Relaxed surfaces of MgSnPd2 (Fm-3m)

Miller indices refer to the conventional cell with roughly a = 6.4 Å. A slab's termination, or an adsorbate's site, needn't be the most stable one. Unless it was free, the lattice is the bulk crystal's, which may come from another functional.

A (110) slab (4 Mg, 8 Pd and 4 Sn atoms), relaxed in RPBE:
16
Lattice="4.6424 0 0 0 6.5653 0 0 0 21.2836" pbc="T T F"
Sn 0 3.283 7.039
Mg 0 0 7.168
Pd 2.321 1.739 7.333
Pd 2.321 4.826 7.333
Sn 2.321 0 9.442
Pd 0 1.682 9.481
Pd 0 4.883 9.481
Mg 2.321 3.283 9.557
Mg 0 0 11.727
Pd 2.321 1.6 11.803
Sn 0 3.283 11.841
Pd 2.321 4.965 11.803
Pd 0 1.543 13.951
Pd 0 5.022 13.951
Mg 2.321 3.283 14.116
Sn 2.321 0 14.245

A (110) slab with H added as an adsorbate (1 H, 8 Mg, 16 Pd and 8 Sn atoms), relaxed in RPBE with the first 16 atoms held:
33
Lattice="4.6424 6.5653 0 -4.6424 6.5653 0 0 0 21.2836" pbc="T T F"
Sn 0 3.283 5.789
Sn 0 9.848 5.789
Mg 0 0 5.918
Mg 0 6.565 5.918
Pd -2.321 4.826 6.083
Pd 2.321 4.826 6.083
Pd -2.321 8.305 6.083
Pd 2.321 8.305 6.083
Pd 0 1.682 8.231
Pd 0 4.883 8.231
Sn -2.321 6.565 8.192
Sn 2.321 6.565 8.192
Pd 0 8.248 8.231
Pd 0 11.448 8.231
Mg -2.321 3.283 8.307
Mg 2.321 3.283 8.307
Mg 0 0.036 10.51
Sn 0 3.283 10.545
Mg 0 6.529 10.51
Pd -2.319 4.952 10.566
Pd 2.319 4.952 10.566
Pd -2.324 8.179 10.566
Pd 2.324 8.179 10.566
Sn 0 9.848 10.622
Pd 0 8.051 12.707
Pd 0 11.645 12.707
Pd 0 1.675 12.83
Pd 0 4.89 12.83
Mg -2.288 9.848 12.908
Mg 2.288 9.848 12.908
Sn -2.321 6.565 13.005
Sn 2.321 6.565 13.005
H 0 3.283 13.699

A (110) slab with CO added as an adsorbate (1 C, 8 Mg, 1 O, 16 Pd and 8 Sn atoms), relaxed in RPBE with the first 16 atoms held:
34
Lattice="4.6424 6.5653 0 -4.6424 6.5653 0 0 0 21.2836" pbc="T T F"
Sn 0 3.283 5.789
Sn 0 9.848 5.789
Mg 0 0 5.918
Mg 0 6.565 5.918
Pd -2.321 4.826 6.083
Pd 2.321 4.826 6.083
Pd -2.321 8.305 6.083
Pd 2.321 8.305 6.083
Pd 0 1.682 8.231
Pd 0 4.883 8.231
Sn -2.321 6.565 8.192
Sn 2.321 6.565 8.192
Pd 0 8.248 8.231
Pd 0 11.448 8.231
Mg -2.321 3.283 8.307
Mg 2.321 3.283 8.307
Mg 0 0.053 10.508
Sn 0 3.283 10.53
Mg 0 6.513 10.508
Pd -2.311 4.961 10.598
Pd 2.31 4.962 10.598
Pd -2.332 8.169 10.599
Pd 2.331 8.169 10.598
Sn 0 9.848 10.596
Pd 0.001 8 12.693
Pd 0 11.696 12.693
Mg -2.157 9.848 12.869
Mg 2.155 9.848 12.869
Pd 0 1.822 12.977
Pd -0.001 4.744 12.976
Sn -2.32 6.566 13.046
Sn 2.322 6.565 13.046
C -0.004 3.283 14.456
O -0.007 3.283 15.634

A (110) slab with CO added as an adsorbate (1 C, 8 Mg, 1 O, 16 Pd and 8 Sn atoms), relaxed in RPBE with the first 16 atoms held:
34
Lattice="4.6424 6.5653 0 -4.6424 6.5653 0 0 0 21.2836" pbc="T T F"
Sn 0 3.283 5.789
Sn 0 9.848 5.789
Mg 0 0 5.918
Mg 0 6.565 5.918
Pd -2.321 4.826 6.083
Pd 2.321 4.826 6.083
Pd -2.321 8.305 6.083
Pd 2.321 8.305 6.083
Pd 0 1.682 8.231
Pd 0 4.883 8.231
Sn -2.321 6.565 8.192
Sn 2.321 6.565 8.192
Pd 0 8.248 8.231
Pd 0 11.448 8.231
Mg -2.321 3.283 8.307
Mg 2.321 3.283 8.307
Mg 0 0.039 10.54
Pd -2.327 4.961 10.53
Pd 2.327 4.961 10.53
Mg 0 6.562 10.469
Sn 0 3.266 10.583
Pd -2.354 8.157 10.622
Pd 2.354 8.157 10.622
Sn 0 9.841 10.586
Pd 0 5.007 12.679
Pd 0 8.089 12.698
Pd 0 11.591 12.7
Mg -2.266 9.869 12.861
Mg 2.266 9.869 12.861
Sn -2.307 6.527 12.995
Sn 2.307 6.527 12.995
Pd 0 1.728 13.065
C 0 2.176 14.948
O 0 2.367 16.09

A (110) slab (8 Mg, 16 Pd and 8 Sn atoms), relaxed in RPBE with the first 16 atoms held:
32
Lattice="4.6424 6.5653 0 -4.6424 6.5653 0 0 0 21.2836" pbc="T T F"
Sn 0 3.283 5.789
Sn 0 9.848 5.789
Mg 0 0 5.918
Mg 0 6.565 5.918
Pd -2.321 4.826 6.083
Pd 2.321 4.826 6.083
Pd -2.321 8.305 6.083
Pd 2.321 8.305 6.083
Pd 0 1.682 8.231
Pd 0 4.883 8.231
Sn -2.321 6.565 8.192
Sn 2.321 6.565 8.192
Pd 0 8.248 8.231
Pd 0 11.448 8.231
Mg -2.321 3.283 8.307
Mg 2.321 3.283 8.307
Mg 0 0.001 10.488
Mg 0 6.562 10.487
Sn 0 3.28 10.593
Pd -2.323 4.97 10.553
Pd 2.323 4.97 10.553
Pd -2.318 8.158 10.552
Pd 2.318 8.158 10.552
Sn 0 9.848 10.593
Pd 0 1.551 12.708
Pd 0 5.011 12.709
Pd 0 8.116 12.708
Pd 0 11.578 12.708
Mg -2.321 9.846 12.873
Mg 2.321 9.846 12.873
Sn -2.321 6.564 13.002
Sn 2.321 6.564 13.002
